Relaxed point defects in Tl9SbTe6 (I4)

Each is one defect in a periodic cell, named by the atoms that it adds and removes. Nearby atoms may have rearranged, and its site needn't be the most stable one. Unless it was free, the lattice is the bulk crystal's, which may come from another functional.

Te in place of one Tl atom (Sb4Te25Tl35, charge +3), relaxed in r2SCAN+rVV10:
64
Lattice="-8.8429 -8.8429 0 8.8429 -8.8429 0 0 0 13.1874" pbc="T T T"
Te -1.474 -11.856 0.116
Te -5.779 -10.377 0.105
Te 3.094 -10.418 0.069
Te -3.106 -7.26 0.055
Te 5.792 -7.201 0.121
Te 1.688 -5.739 0.134
Te 1.663 -14.573 0.161
Sb 4.395 -4.451 0.232
Sb -4.417 -4.444 0.208
Te -1.503 -3.022 0.223
Tl 1.157 -11.844 2.139
Tl -3.065 -10.063 2.12
Tl -1.079 -5.905 2.11
Tl -1.224 -14.515 2.244
Tl 5.754 -10.053 2.237
Tl 2.953 -7.83 2.155
Tl -5.759 -7.706 2.187
Tl 1.17 -2.973 2.207
Te -4.376 -13.216 3.258
Te -4.407 -4.443 3.325
Te 8.821 -8.858 3.404
Te 0.013 -8.854 3.525
Tl 1.494 -14.338 4.532
Tl 3.138 -10.423 4.538
Tl -5.547 -10.326 4.471
Tl -3.126 -7.523 4.527
Tl 5.383 -7.405 4.5
Tl 1.504 -5.505 4.509
Tl -1.449 -3.455 4.461
Tl -1.322 -11.855 4.697
Sb -0.153 -0.278 6.235
Te 6.014 -10.183 6.499
Te -1.326 -14.844 6.642
Sb 0.114 -8.698 6.596
Te 2.794 -7.545 6.649
Te 1.335 -2.843 6.601
Te -3.138 -10.121 6.713
Te -1.28 -6.056 6.669
Te 1.377 -11.86 6.781
Te -6.007 -7.469 6.845
Tl -4.37 -13.189 6.88
Tl -4.409 -4.463 6.866
Te 0.898 -15.046 8.451
Tl -1.334 -3.146 8.694
Tl -1.258 -11.719 8.8
Tl 5.678 -7.637 8.763
Tl 1.261 -5.697 8.804
Tl -5.763 -10.188 8.861
Tl 3.086 -10.116 8.855
Tl -2.993 -7.573 8.911
Te -0.073 -17.437 9.684
Te 0.071 -8.745 9.736
Te 4.417 -4.459 10.198
Te -4.301 -4.367 10.272
Tl -1.444 -14.366 11.139
Tl 1.356 -12.191 11.117
Tl -5.643 -7.359 11.114
Tl 3.235 -7.534 11.2
Tl -1.309 -5.615 11.224
Tl -3.201 -10.152 11.263
Tl 5.732 -10.177 11.288
Tl 1.323 -3.197 11.259
Tl 0.007 -17.615 13.102
Tl -0.009 -8.864 13.066

Te in place of one Tl atom (Sb4Te25Tl35, charge +1), loosely relaxed in r2SCAN+rVV10:
64
Lattice="-8.8429 -8.8429 0 8.8429 -8.8429 0 0 0 13.1874" pbc="T T T"
Te 1.339 -5.868 0.034
Sb -4.398 -13.22 0.057
Te -1.838 -12.042 0.078
Te -5.791 -10.457 0.104
Te -3.139 -7.277 0.098
Te 5.736 -7.345 0.083
Tl -8.801 -8.854 0.162
Tl -0.1 -8.841 0.332
Tl -1.187 -14.595 2.122
Tl 1.443 -11.957 2.134
Tl 3.104 -7.453 2.141
Tl -5.793 -7.358 2.08
Tl -3.335 -10.208 2.239
Tl 5.808 -10.131 2.162
Tl -1.388 -5.65 2.223
Tl 1.264 -3.244 2.174
Te 4.371 -13.18 3.136
Te 4.351 -4.408 3.171
Te -0.083 -0.111 3.527
Te 0.038 -8.91 3.728
Tl -1.251 -12.038 4.518
Tl -5.943 -9.984 4.5
Tl 1.299 -14.565 4.646
Tl 3.197 -10.079 4.599
Tl -3.236 -7.599 4.633
Tl 5.672 -7.514 4.585
Tl -1.25 -3.154 4.644
Tl 1.291 -5.718 4.651
Tl -4.381 -4.411 6.477
Tl -4.43 -13.2 6.558
Te 1.373 -11.76 6.621
Sb -0.049 -8.956 6.61
Te -1.323 -14.862 6.701
Te -2.704 -10.223 6.709
Te -5.911 -7.392 6.745
Te 2.989 -7.423 6.707
Te -1.317 -6.083 6.735
Te 1.339 -2.862 6.655
Te 6.089 -10.165 6.786
Sb 8.736 -8.848 6.816
Tl -5.661 -10.168 8.724
Tl 1.412 -5.65 8.729
Tl -1.343 -12.212 8.801
Tl 3.197 -10.286 8.843
Tl -3.311 -7.458 8.772
Tl 5.518 -7.355 8.758
Tl -1.316 -3.346 8.784
Tl 1.498 -14.292 8.947
Te -8.76 -8.862 9.798
Te -4.273 -4.495 10.034
Te -4.425 -13.21 10.076
Te 0.105 -9.06 10.182
Tl 5.957 -9.909 11.012
Tl -1.225 -14.776 11.079
Tl -1.189 -5.974 11.117
Tl 1.265 -3.177 11.134
Tl -3.118 -10.047 11.158
Tl -5.773 -7.684 11.202
Tl 3.131 -7.444 11.189
Te 1.133 -11.439 11.47
Te 3.237 -10.377 13.05
Sb -4.287 -4.432 13.004
Te 1.485 -14.478 13.071
Te -1.606 -3.12 13.148

Tl in place of one Te atom (Sb4Te23Tl37, charge +1), loosely relaxed in r2SCAN+rVV10:
64
Lattice="-8.8429 -8.8429 0 8.8429 -8.8429 0 0 0 13.1874" pbc="T T T"
Te 1.65 -14.539 0.106
Te -1.471 -11.834 0.085
Te -5.763 -10.438 0.093
Te 3.142 -10.415 0.069
Te -3.064 -7.273 0.062
Te 5.749 -7.265 0.097
Te 1.645 -5.705 0.064
Te -1.486 -3.07 0.093
Tl -8.828 -8.83 0.261
Tl 1.134 -11.706 2.09
Tl -3.162 -10.18 2.139
Tl 5.687 -10.229 2.132
Tl 3.036 -7.66 2.137
Tl -5.582 -7.549 2.139
Tl -1.406 -14.357 2.175
Tl -1.292 -5.705 2.188
Tl 1.3 -3.142 2.201
Te -4.354 -4.428 3.243
Te 4.409 -4.456 3.307
Te -0.021 -8.831 3.546
Tl 0.318 -17.026 3.697
Tl 1.543 -14.004 4.456
Tl 3.171 -10.296 4.533
Tl -1.313 -11.942 4.606
Tl -5.61 -10.392 4.558
Tl -3.119 -7.625 4.584
Tl 5.49 -7.549 4.598
Tl 1.325 -5.685 4.591
Tl -1.344 -3.188 4.626
Te -6.238 -7.592 6.393
Te -1.319 -14.889 6.532
Te -3.02 -10.257 6.622
Sb -0.073 -0.152 6.634
Te 1.307 -11.618 6.734
Te 5.819 -10.307 6.702
Sb 0.078 -8.81 6.658
Te 2.772 -7.56 6.719
Te -1.385 -5.946 6.688
Tl -4.451 -4.527 6.716
Tl 4.457 -4.5 6.719
Te 1.3 -2.913 6.682
Tl 1.186 -14.684 8.679
Tl -1.37 -11.995 8.736
Tl -5.741 -10.083 8.678
Tl -3.137 -7.612 8.771
Tl 5.906 -7.59 8.78
Tl 1.275 -5.642 8.823
Tl -1.444 -3.197 8.773
Tl 3.214 -10.188 8.879
Te -0.093 -8.801 9.768
Te -4.423 -4.513 10.143
Te 4.428 -4.472 10.167
Te -0.02 -17.575 10.268
Tl 1.259 -12.007 11.128
Tl 3.211 -7.589 11.141
Tl -1.303 -5.723 11.111
Tl 1.135 -2.956 11.127
Tl -1.271 -14.557 11.207
Tl -3.151 -10.115 11.197
Tl 5.859 -10.054 11.237
Tl -5.78 -7.614 11.177
Sb 4.323 -4.467 13.131
Sb 4.373 -13.298 13.151
Tl -0.022 -8.788 13.175

Tl in place of one Te atom (Sb4Te23Tl37, charge +3), loosely relaxed in r2SCAN+rVV10:
64
Lattice="-8.8429 -8.8429 0 8.8429 -8.8429 0 0 0 13.1874" pbc="T T T"
Tl 0.011 -17.624 0.016
Tl -0.04 -8.838 -0.001
Te -3.08 -7.284 0.027
Te 1.616 -5.711 0.047
Te -1.597 -3.121 0.044
Te 1.539 -14.635 0.112
Te -1.511 -11.888 0.109
Te -5.846 -10.391 0.099
Te 3.128 -10.422 0.111
Te 5.697 -7.243 0.069
Tl -1.461 -14.374 2.125
Tl 1.158 -11.79 2.098
Tl -3.186 -10.173 2.131
Tl 2.991 -7.679 2.125
Tl -5.545 -7.502 2.1
Tl -1.238 -5.758 2.138
Tl 5.724 -10.189 2.159
Tl 1.377 -3.208 2.258
Te -4.289 -4.392 3.314
Te 4.403 -4.423 3.317
Te -0.033 -8.887 3.543
Tl 0.237 -16.704 3.907
Tl 1.729 -13.954 4.49
Tl -1.295 -11.971 4.61
Tl -5.586 -10.295 4.574
Tl 3.203 -10.296 4.55
Tl -3.094 -7.617 4.575
Tl 5.403 -7.5 4.574
Tl 1.323 -5.745 4.594
Tl -1.32 -3.314 4.612
Te -1.246 -14.968 6.498
Te 5.925 -10.273 6.63
Te -2.968 -10.226 6.639
Te -6.182 -7.582 6.559
Te 1.364 -11.736 6.728
Sb 0.058 -8.836 6.654
Te 2.793 -7.578 6.688
Te -1.318 -6.039 6.715
Tl 4.469 -4.477 6.684
Te 1.355 -2.9 6.699
Tl -4.343 -4.497 6.76
Sb 0.06 -0.119 7.006
Tl 1.229 -14.545 8.712
Tl -1.367 -12.008 8.731
Tl -5.58 -10.196 8.741
Tl 5.712 -7.504 8.714
Tl 3.264 -10.199 8.778
Tl -3.11 -7.608 8.827
Tl 1.311 -5.685 8.779
Tl -1.399 -3.214 8.763
Te -0.067 -8.874 9.755
Te 8.709 -8.812 9.824
Te -4.418 -4.483 10.172
Te 4.417 -4.472 10.172
Tl 1.276 -11.997 11.148
Tl 3.098 -7.623 11.119
Tl -1.237 -5.768 11.086
Tl 1.23 -3.074 11.12
Tl -1.274 -14.536 11.196
Tl -3.135 -10.12 11.238
Tl 5.733 -10.035 11.227
Tl -5.751 -7.555 11.166
Sb 4.32 -4.481 13.127
Sb -4.363 -4.411 13.122

Tl in place of one Te atom (Sb4Te23Tl37, charge -1, atomic moments summing to 0.9 μB), loosely relaxed in r2SCAN+rVV10:
64
Lattice="-8.8429 -8.8429 0 8.8429 -8.8429 0 0 0 13.1874" pbc="T T T"
Te 1.458 -14.71 0.042
Sb -4.309 -13.229 0.004
Sb -4.31 -4.386 0.027
Te -1.661 -11.973 0.066
Te -5.754 -10.428 0.085
Te 3.093 -10.434 0.053
Tl 0.024 -8.93 0.076
Te -3.074 -7.276 0.075
Te 5.758 -7.267 0.063
Te 1.452 -5.873 0.069
Te -1.655 -3.12 0.109
Tl 0.007 -0.087 0.088
Tl -5.745 -7.557 2.137
Tl -1.171 -14.621 2.164
Tl 1.373 -12.017 2.208
Tl -3.155 -10.144 2.227
Tl 5.596 -10.132 2.226
Tl 3.088 -7.588 2.17
Tl -1.186 -5.8 2.175
Tl 1.372 -3.201 2.24
Te -4.446 -13.199 3.239
Te 4.386 -13.186 3.233
Te 0.079 -8.94 3.542
Te -8.791 -8.882 3.562
Tl -1.264 -12.023 4.548
Tl 5.641 -7.463 4.548
Tl -1.348 -3.17 4.521
Tl 1.385 -14.503 4.65
Tl -5.747 -10.083 4.559
Tl -3.153 -7.449 4.579
Tl 3.056 -10.167 4.723
Tl 1.244 -5.743 4.687
Tl -4.434 -13.182 6.61
Te -2.77 -10.144 6.645
Sb -0.003 -9.135 6.629
Sb 8.749 -8.914 6.631
Te -1.303 -14.808 6.682
Tl 4.373 -13.16 6.681
Te 6.09 -10.107 6.671
Te -5.826 -7.428 6.681
Te 3.022 -7.373 6.689
Te -1.458 -5.776 6.659
Te 1.318 -2.825 6.657
Tl 1.274 -11.937 6.758
Tl 1.313 -14.649 8.746
Tl 3.036 -10.037 8.689
Tl -3.134 -7.418 8.744
Tl 1.194 -5.784 8.68
Tl -1.41 -12.057 8.817
Tl -5.743 -10.057 8.762
Tl 5.635 -7.403 8.782
Tl -1.379 -3.233 8.782
Te 0.029 -8.868 9.832
Te 0.024 -0.027 9.834
Te 4.38 -4.382 10.149
Te -4.407 -4.406 10.182
Tl -1.165 -14.735 11.127
Tl 1.334 -12.061 11.098
Tl 5.751 -10.053 11.117
Tl -3.067 -10.008 11.156
Tl 3.119 -7.565 11.152
Tl -5.697 -7.54 11.173
Tl -1.191 -5.861 11.154
Tl 1.274 -3.204 11.164

Tl in place of one Te atom (Sb4Te23Tl37, charge -3), loosely relaxed in r2SCAN+rVV10:
64
Lattice="-8.8429 -8.8429 0 8.8429 -8.8429 0 0 0 13.1874" pbc="T T T"
Te 1.477 -5.832 0.036
Sb -4.358 -4.458 0.049
Te 1.525 -14.662 0.074
Te -1.658 -11.971 0.051
Te -5.764 -10.396 0.075
Te 3.037 -10.425 0.08
Tl -0.008 -8.908 0.095
Tl 8.797 -8.861 0.099
Te -3.101 -7.261 0.091
Te 5.741 -7.232 0.056
Te -1.607 -3.112 0.056
Tl -1.18 -5.727 2.146
Tl 5.643 -10.144 2.197
Tl -5.807 -7.661 2.21
Tl 3.031 -7.646 2.179
Tl 1.354 -3.131 2.235
Tl -1.229 -14.525 2.262
Tl 1.367 -11.974 2.272
Tl -3.087 -10.292 2.332
Te 4.437 -13.237 3.213
Te 4.363 -4.387 3.242
Te 0.087 -8.884 3.527
Te 8.816 -8.856 3.519
Tl -3.084 -7.492 4.543
Tl -1.317 -3.173 4.541
Tl -5.682 -10.205 4.585
Tl 5.581 -7.553 4.581
Tl 1.398 -14.384 4.672
Tl -1.046 -11.878 4.741
Tl 3.134 -10.318 4.693
Tl 1.249 -5.725 4.654
Tl -4.336 -13.248 6.568
Te -3.031 -10.164 6.61
Te 6.045 -10.17 6.646
Sb 8.793 -8.862 6.636
Te -1.402 -5.824 6.638
Te -1.272 -14.878 6.674
Tl 4.375 -13.219 6.706
Sb 0.201 -9.172 6.662
Te -5.96 -7.479 6.66
Te 2.941 -7.378 6.71
Te 1.327 -2.866 6.676
Tl 1.401 -11.877 6.808
Tl -1.26 -11.865 8.681
Tl -5.657 -10.146 8.726
Tl 3.046 -10.059 8.71
Tl -3.094 -7.48 8.699
Tl 5.585 -7.466 8.71
Tl 1.248 -5.667 8.733
Tl 1.309 -14.576 8.75
Tl -1.411 -3.241 8.762
Te -0.01 -8.803 9.807
Te 8.763 -8.829 9.813
Te 4.403 -4.411 10.144
Te -4.431 -4.442 10.183
Tl -1.228 -14.642 11.075
Tl 1.311 -12.052 11.091
Tl 5.69 -10.07 11.137
Tl -3.066 -10.048 11.139
Tl -5.728 -7.555 11.133
Tl 3.134 -7.603 11.152
Tl -1.215 -5.834 11.159
Tl 1.173 -3.066 11.17
Sb -4.372 -13.257 13.144

Tl in place of one Te atom (Sb4Te23Tl37, charge +2, atomic moments summing to 0.5 μB), relaxed in r2SCAN+rVV10:
64
Lattice="-8.8429 -8.8429 0 8.8429 -8.8429 0 0 0 13.1874" pbc="T T T"
Tl -0.037 -8.824 0.002
Te -3.075 -7.278 0.048
Te 1.63 -5.707 0.05
Tl -0.001 -17.637 0.127
Te 1.588 -14.59 0.105
Te -1.494 -11.863 0.102
Te -5.807 -10.406 0.09
Te 3.144 -10.416 0.101
Te 5.712 -7.247 0.078
Te -1.567 -3.108 0.054
Tl -1.421 -14.386 2.148
Tl 1.157 -11.771 2.09
Tl -3.184 -10.185 2.135
Tl 5.727 -10.202 2.145
Tl 2.998 -7.67 2.132
Tl -5.563 -7.516 2.105
Tl -1.252 -5.735 2.154
Tl 1.365 -3.189 2.233
Te -4.305 -4.405 3.286
Te 4.404 -4.431 3.316
Te -0.027 -8.875 3.551
Tl 0.285 -16.951 3.793
Tl 1.644 -14.006 4.478
Tl 3.205 -10.311 4.537
Tl -1.294 -11.965 4.602
Tl -5.591 -10.33 4.576
Tl -3.096 -7.613 4.57
Tl 5.425 -7.507 4.584
Tl 1.32 -5.725 4.604
Tl -1.323 -3.256 4.62
Te -1.259 -14.949 6.51
Te -6.188 -7.581 6.505
Te -2.977 -10.24 6.626
Te 1.332 -11.671 6.729
Te 5.891 -10.275 6.665
Sb 0.078 -8.841 6.651
Te 2.79 -7.574 6.709
Te -1.349 -5.989 6.708
Tl -4.38 -4.502 6.729
Tl 4.466 -4.489 6.696
Te 1.359 -2.92 6.694
Sb 0.021 -0.112 6.798
Tl 1.213 -14.593 8.696
Tl -1.372 -12 8.746
Tl -5.63 -10.16 8.722
Tl 5.798 -7.531 8.743
Tl 3.249 -10.21 8.824
Tl -3.125 -7.607 8.801
Tl 1.296 -5.671 8.801
Tl -1.394 -3.184 8.766
Te -0.079 -8.854 9.763
Te -0.065 -17.613 10.042
Te -4.411 -4.493 10.155
Te 4.422 -4.472 10.165
Tl 1.272 -12.003 11.149
Tl 3.133 -7.62 11.126
Tl -1.262 -5.76 11.091
Tl 1.183 -3.008 11.122
Tl -1.248 -14.565 11.205
Tl -3.142 -10.108 11.23
Tl 5.807 -10.02 11.219
Tl -5.784 -7.588 11.165
Sb 4.323 -4.477 13.117
Sb -4.392 -4.42 13.117

Tl in place of one Te atom (Sb4Te23Tl37, charge -2, atomic moments summing to 0.4 μB), loosely relaxed in r2SCAN+rVV10:
64
Lattice="-8.8429 -8.8429 0 8.8429 -8.8429 0 0 0 13.1874" pbc="T T T"
Te 1.465 -14.703 0.049
Te 5.759 -7.248 0.046
Sb -4.322 -4.415 0.039
Te -1.671 -11.966 0.051
Te -5.772 -10.42 0.093
Te 3.06 -10.431 0.064
Tl 0.016 -8.93 0.074
Te -3.101 -7.27 0.094
Te 1.437 -5.868 0.058
Te -1.649 -3.139 0.112
Tl -0.024 -0.068 0.091
Tl -1.206 -14.546 2.191
Tl 1.379 -12.01 2.244
Tl 5.583 -10.144 2.227
Tl -5.784 -7.592 2.175
Tl 3.107 -7.546 2.164
Tl -1.182 -5.783 2.165
Tl -3.123 -10.203 2.289
Tl 1.364 -3.197 2.25
Te -4.468 -13.195 3.238
Te 4.393 -13.19 3.242
Te 0.082 -8.967 3.568
Te -0.004 -0.037 3.555
Tl -1.338 -3.187 4.535
Tl -5.728 -10.146 4.573
Tl 5.652 -7.471 4.558
Tl -3.15 -7.431 4.556
Tl 1.371 -14.455 4.661
Tl -1.146 -11.968 4.716
Tl 1.242 -5.78 4.691
Tl 3.088 -10.108 4.75
Tl -4.394 -13.18 6.592
Te -2.964 -10.109 6.613
Sb 0.035 -9.266 6.619
Sb 8.754 -8.906 6.625
Te -5.862 -7.41 6.647
Te -1.271 -14.885 6.695
Tl 4.394 -13.17 6.689
Te 6.092 -10.13 6.676
Te 3.083 -7.326 6.701
Te -1.425 -5.811 6.654
Te 1.327 -2.879 6.661
Tl 1.389 -11.906 6.77
Tl 3.06 -9.967 8.643
Tl 1.317 -14.622 8.719
Tl -1.349 -11.955 8.691
Tl -5.702 -10.081 8.705
Tl -3.121 -7.449 8.721
Tl 1.192 -5.826 8.695
Tl 5.611 -7.391 8.787
Tl -1.368 -3.25 8.767
Te -0.002 -8.895 9.823
Te -0.01 -0.03 9.844
Te -4.466 -13.209 10.15
Te -4.407 -4.419 10.187
Tl -1.161 -14.701 11.092
Tl 1.351 -12.06 11.07
Tl 5.722 -10.068 11.131
Tl -3.091 -10.023 11.144
Tl -5.723 -7.554 11.149
Tl 1.262 -3.179 11.146
Tl 3.125 -7.582 11.167
Tl -1.225 -5.849 11.166
Sb -4.331 -13.215 13.16

Tl in place of one Sb atom (Sb3Te24Tl37, charge -2), relaxed in r2SCAN+rVV10:
64
Lattice="-8.8429 -8.8429 0 8.8429 -8.8429 0 0 0 13.1874" pbc="T T T"
Sb -4.419 -4.422 0.023
Sb 4.427 -4.426 0.014
Te 1.582 -14.611 0.057
Te -1.586 -11.9 0.099
Te -5.755 -10.425 0.061
Te 3.071 -10.427 0.077
Tl 0.002 -8.847 0.059
Te -3.074 -7.259 0.071
Te 5.753 -7.264 0.082
Te 1.593 -5.785 0.05
Te -1.579 -3.074 0.095
Tl 0.001 -0.003 0.082
Tl -1.198 -14.602 2.169
Tl 1.299 -11.95 2.241
Tl -3.184 -10.145 2.216
Tl 5.715 -10.122 2.186
Tl -5.794 -7.626 2.156
Tl 3.088 -7.605 2.196
Tl -1.257 -5.704 2.205
Tl 1.273 -3.068 2.194
Te -4.441 -13.224 3.247
Te 4.417 -13.234 3.224
Te 0.013 -0.031 3.38
Te 0.005 -8.874 3.549
Tl -1.327 -12.018 4.55
Tl 3.204 -10.204 4.569
Tl -5.79 -10.141 4.617
Tl 5.775 -7.554 4.6
Tl -3.195 -7.5 4.567
Tl 1.374 -5.613 4.598
Tl -1.263 -3.04 4.617
Tl 1.321 -14.6 4.669
Sb 0.002 -8.851 6.606
Te -1.373 -14.663 6.67
Te 1.33 -11.684 6.656
Te -2.817 -10.188 6.657
Te 5.776 -10.23 6.652
Te -5.772 -7.456 6.698
Te 2.842 -7.486 6.68
Te -1.332 -6.004 6.682
Tl -4.419 -4.424 6.655
Tl 4.42 -4.42 6.656
Te 1.375 -3.023 6.679
Tl -0.001 -0.001 6.65
Tl 1.245 -14.669 8.709
Tl -1.358 -12.054 8.739
Tl -5.799 -10.114 8.731
Tl 5.795 -7.551 8.718
Tl -1.31 -3.078 8.663
Tl 3.169 -10.168 8.758
Tl -3.169 -7.497 8.773
Tl 1.306 -5.707 8.773
Te -0.007 -8.807 9.863
Te -0.009 -17.658 9.955
Te 4.441 -4.452 10.166
Te -4.413 -4.445 10.178
Tl 1.23 -11.962 11.132
Tl -3.073 -10.059 11.144
Tl 3.149 -7.583 11.12
Tl -1.258 -5.758 11.106
Tl -1.243 -14.628 11.151
Tl 5.798 -10.048 11.183
Tl -5.724 -7.585 11.151
Tl 1.176 -3.083 11.162

Tl in place of one Sb atom (Sb3Te24Tl37, charge -1, atomic moments summing to 0.6 μB), relaxed in r2SCAN+rVV10:
64
Lattice="-8.8429 -8.8429 0 8.8429 -8.8429 0 0 0 13.1874" pbc="T T T"
Sb -4.417 -4.421 0.023
Sb 4.426 -4.427 0.017
Te 1.583 -14.609 0.052
Te -1.577 -11.91 0.097
Te -5.76 -10.422 0.051
Te 3.073 -10.424 0.076
Tl 0.003 -8.847 0.059
Te -3.073 -7.261 0.074
Te 5.759 -7.27 0.091
Te 1.581 -5.769 0.054
Te -1.577 -3.076 0.097
Tl 0.004 -0.003 0.079
Tl -5.771 -7.615 2.148
Tl -1.202 -14.579 2.163
Tl 1.294 -11.929 2.236
Tl -3.173 -10.144 2.19
Tl 5.69 -10.135 2.17
Tl 3.079 -7.601 2.186
Tl -1.252 -5.702 2.199
Tl 1.294 -3.076 2.197
Te -4.436 -13.223 3.242
Te 4.413 -13.24 3.235
Te 0.018 -0.023 3.418
Te 0.004 -8.867 3.552
Tl -1.321 -12.014 4.559
Tl -5.743 -10.157 4.601
Tl 3.187 -10.197 4.577
Tl -3.175 -7.518 4.565
Tl 5.748 -7.546 4.573
Tl 1.369 -5.617 4.599
Tl -1.281 -3.055 4.609
Tl 1.335 -14.572 4.659
Sb -0.001 -8.851 6.609
Tl 0 -0.003 6.628
Te -1.371 -14.713 6.681
Te 1.324 -11.688 6.661
Te -2.83 -10.184 6.659
Te 5.824 -10.207 6.654
Te -5.821 -7.479 6.694
Te 2.849 -7.489 6.678
Te -1.324 -5.999 6.677
Tl -4.42 -4.425 6.659
Tl 4.42 -4.42 6.655
Te 1.37 -2.974 6.674
Tl 1.262 -14.651 8.724
Tl -1.352 -12.049 8.738
Tl 5.753 -7.538 8.738
Tl -1.321 -3.101 8.673
Tl 3.15 -10.152 8.764
Tl -5.768 -10.122 8.763
Tl -3.157 -7.504 8.765
Tl 1.298 -5.713 8.767
Te -0.004 -8.814 9.856
Te 8.826 -8.824 9.925
Te 4.434 -4.456 10.166
Te -4.408 -4.442 10.165
Tl -1.266 -14.619 11.148
Tl 1.229 -11.966 11.14
Tl 3.138 -7.582 11.146
Tl -1.259 -5.776 11.108
Tl -3.061 -10.062 11.153
Tl 5.777 -10.057 11.191
Tl -5.705 -7.576 11.165
Tl 1.181 -3.106 11.165

Sb in place of one Tl atom (Sb5Te24Tl35, charge +2), loosely relaxed in r2SCAN+rVV10:
64
Lattice="-8.8429 -8.8429 0 8.8429 -8.8429 0 0 0 13.1874" pbc="T T T"
Te 3.084 -10.42 0.047
Te 1.659 -14.571 0.139
Te -1.515 -11.882 0.12
Te -5.764 -10.385 0.103
Te -3.098 -7.264 0.083
Te 5.779 -7.224 0.118
Te 1.643 -5.728 0.111
Sb -4.433 -4.465 0.17
Sb 4.408 -4.423 0.197
Te -1.485 -3.017 0.178
Tl 1.191 -11.841 2.146
Tl -3.074 -10.057 2.138
Tl 2.991 -7.753 2.137
Tl -1.095 -5.864 2.124
Tl -1.23 -14.52 2.231
Tl 5.718 -10.106 2.187
Tl -5.783 -7.687 2.217
Tl 1.173 -2.961 2.214
Te 4.412 -13.265 3.33
Te -4.383 -13.234 3.288
Te 8.802 -8.847 3.448
Te 0.012 -8.852 3.511
Tl -5.533 -10.333 4.502
Tl 3.154 -10.338 4.526
Tl -3.119 -7.517 4.547
Tl 5.493 -7.479 4.498
Tl 1.475 -5.516 4.525
Tl -1.454 -3.412 4.479
Tl 1.447 -14.316 4.553
Tl -1.317 -11.894 4.639
Sb -0.11 -0.237 6.31
Te 6.015 -10.191 6.546
Sb 0.113 -8.742 6.596
Te 2.798 -7.534 6.644
Te 1.332 -2.845 6.621
Te -1.272 -14.824 6.734
Te 1.36 -11.736 6.74
Te -3.051 -10.165 6.671
Te -1.296 -6.014 6.676
Te -6.065 -7.405 6.823
Tl -4.439 -4.456 6.825
Tl -4.389 -13.225 6.853
Sb 0.892 -15.038 8.548
Tl -1.342 -3.184 8.706
Tl -1.276 -11.791 8.773
Tl -5.723 -10.148 8.799
Tl 3.086 -10.072 8.845
Tl -3.04 -7.568 8.841
Tl 5.719 -7.644 8.797
Tl 1.256 -5.731 8.805
Te -0.026 -17.466 9.729
Te 0.036 -8.769 9.736
Te 4.43 -4.449 10.215
Te -4.344 -4.414 10.262
Tl 1.361 -12.184 11.076
Tl -1.429 -14.404 11.157
Tl -3.155 -10.136 11.234
Tl -5.634 -7.461 11.156
Tl 3.225 -7.517 11.212
Tl -1.304 -5.663 11.209
Tl 1.315 -3.171 11.217
Tl 5.713 -10.183 11.262
Tl -0.008 -17.62 13.125
Tl 0.01 -8.864 13.099
